Relaxed crystal structures

CaSb2O4 (C2/m), relaxed in HSEsol:
{"group": "C2/m", "cell": {"a": 19.236, "b": 4.05, "c": 5.995, "beta": 97.03}, "sites": [["Ca", "4i", 0.2427, 0, 0.2532], ["Sb", "4i", 0.0995, 0, 0.8531], ["Sb", "4i", 0.4085, 0, 0.7022], ["O", "4i", 0.1037, 0, 0.1934], ["O", "4i", 0.1987, 0, 0.8668], ["O", "4i", 0.311, 0, 0.5954], ["O", "4i", 0.4036, 0, 0.0374]]}

CaBi2O4 (C2/m), relaxed in r2SCAN:
{"group": "C2/m", "cell": {"a": 19.42, "b": 4.251, "c": 5.975, "beta": 95.52}, "sites": [["Ca", "4i", 0.2378, 0, 0.2559], ["Bi", "4i", 0.1052, 0, 0.8174], ["Bi", "4i", 0.4167, 0, 0.7149], ["O", "4i", 0.1025, 0, 0.181], ["O", "4i", 0.209, 0, 0.8639], ["O", "4i", 0.3171, 0, 0.5722], ["O", "4i", 0.407, 0, 0.0695]]}

CaBi2O4 (P1), relaxed in r2SCAN:
{"group": "P1", "cell": {"a": 7.246, "b": 7.301, "c": 9.907, "alpha": 101.96, "beta": 94.05, "gamma": 108.09}, "sites": [["Ca", "1a", 0, 0, 0], ["Ca", "1a", 0.0065, 0.4817, 0.9798], ["Ca", "1a", 0.4911, 0.9312, 0.0046], ["Ca", "1a", 0.5193, 0.4647, 0.0271], ["Bi", "1a", 0.1652, 0.1788, 0.7105], ["Bi", "1a", 0.1751, 0.6612, 0.6748], ["Bi", "1a", 0.3294, 0.2778, 0.3409], ["Bi", "1a", 0.3597, 0.7563, 0.3086], ["Bi", "1a", 0.6664, 0.6549, 0.738], ["Bi", "1a", 0.6686, 0.1266, 0.6674], ["Bi", "1a", 0.8048, 0.3107, 0.2581], ["Bi", "1a", 0.8639, 0.8312, 0.3379], ["O", "1a", 0.0747, 0.0209, 0.2354], ["O", "1a", 0.1213, 0.7573, 0.8732], ["O", "1a", 0.1519, 0.443, 0.2962], ["O", "1a", 0.2004, 0.2681, 0.9211], ["O", "1a", 0.3272, 0.6662, 0.0976], ["O", "1a", 0.3539, 0.4881, 0.7072], ["O", "1a", 0.4643, 0.2216, 0.1637], ["O", "1a", 0.4817, 0.8747, 0.7477], ["O", "1a", 0.5508, 0.6102, 0.3655], ["O", "1a", 0.6617, 0.3526, 0.829], ["O", "1a", 0.6619, 0.9562, 0.27], ["O", "1a", 0.6933, 0.7479, 0.9483], ["O", "1a", 0.8117, 0.1949, 0.0556], ["O", "1a", 0.8411, 0.5863, 0.1747], ["O", "1a", 0.867, 0.9932, 0.74], ["O", "1a", 0.9778, 0.3415, 0.6701]]}

CaIn2S4 (Fd-3m), relaxed in HSEsol:
{"group": "Fd-3m", "origin": 2, "cell": {"a": 11.056}, "sites": [["Ca", "8a", 0.125, 0.125, 0.125], ["In", "16d", 0.5, 0.5, 0.5], ["S", "32e", 0.2637, 0.2637, 0.2637]]}

CaIn2S4 (Cccm), relaxed in SCAN:
{"group": "Cccm", "cell": {"a": 6.557, "b": 10.419, "c": 10.101}, "sites": [["Ca", "4a", 0, 0, 0.25], ["In", "8l", 0.435, 0.153, 0], ["S", "8l", 0.2273, 0.9384, 0], ["S", "8k", 0.25, 0.25, 0.1876]]}

CaBi2O4 (P-1), relaxed in r2SCAN:
{"group": "P-1", "cell": {"a": 7.242, "b": 7.356, "c": 9.948, "alpha": 102.89, "beta": 92.6, "gamma": 108.95}, "sites": [["Ca", "2i", 0.2464, 0.0309, 0.4951], ["Ca", "2i", 0.2469, 0.5042, 0.4775], ["Bi", "2i", 0.0442, 0.3502, 0.7558], ["Bi", "2i", 0.0957, 0.8672, 0.8316], ["Bi", "2i", 0.4089, 0.2064, 0.2025], ["Bi", "2i", 0.4372, 0.6836, 0.167], ["O", "2i", 0.0589, 0.2253, 0.5554], ["O", "2i", 0.0796, 0.618, 0.671], ["O", "2i", 0.1026, 0.0095, 0.2381], ["O", "2i", 0.2214, 0.3533, 0.1494], ["O", "2i", 0.2985, 0.7456, 0.343], ["O", "2i", 0.3133, 0.0518, 0.729], ["O", "2i", 0.3855, 0.4746, 0.7814], ["O", "2i", 0.4373, 0.2958, 0.4139]]}
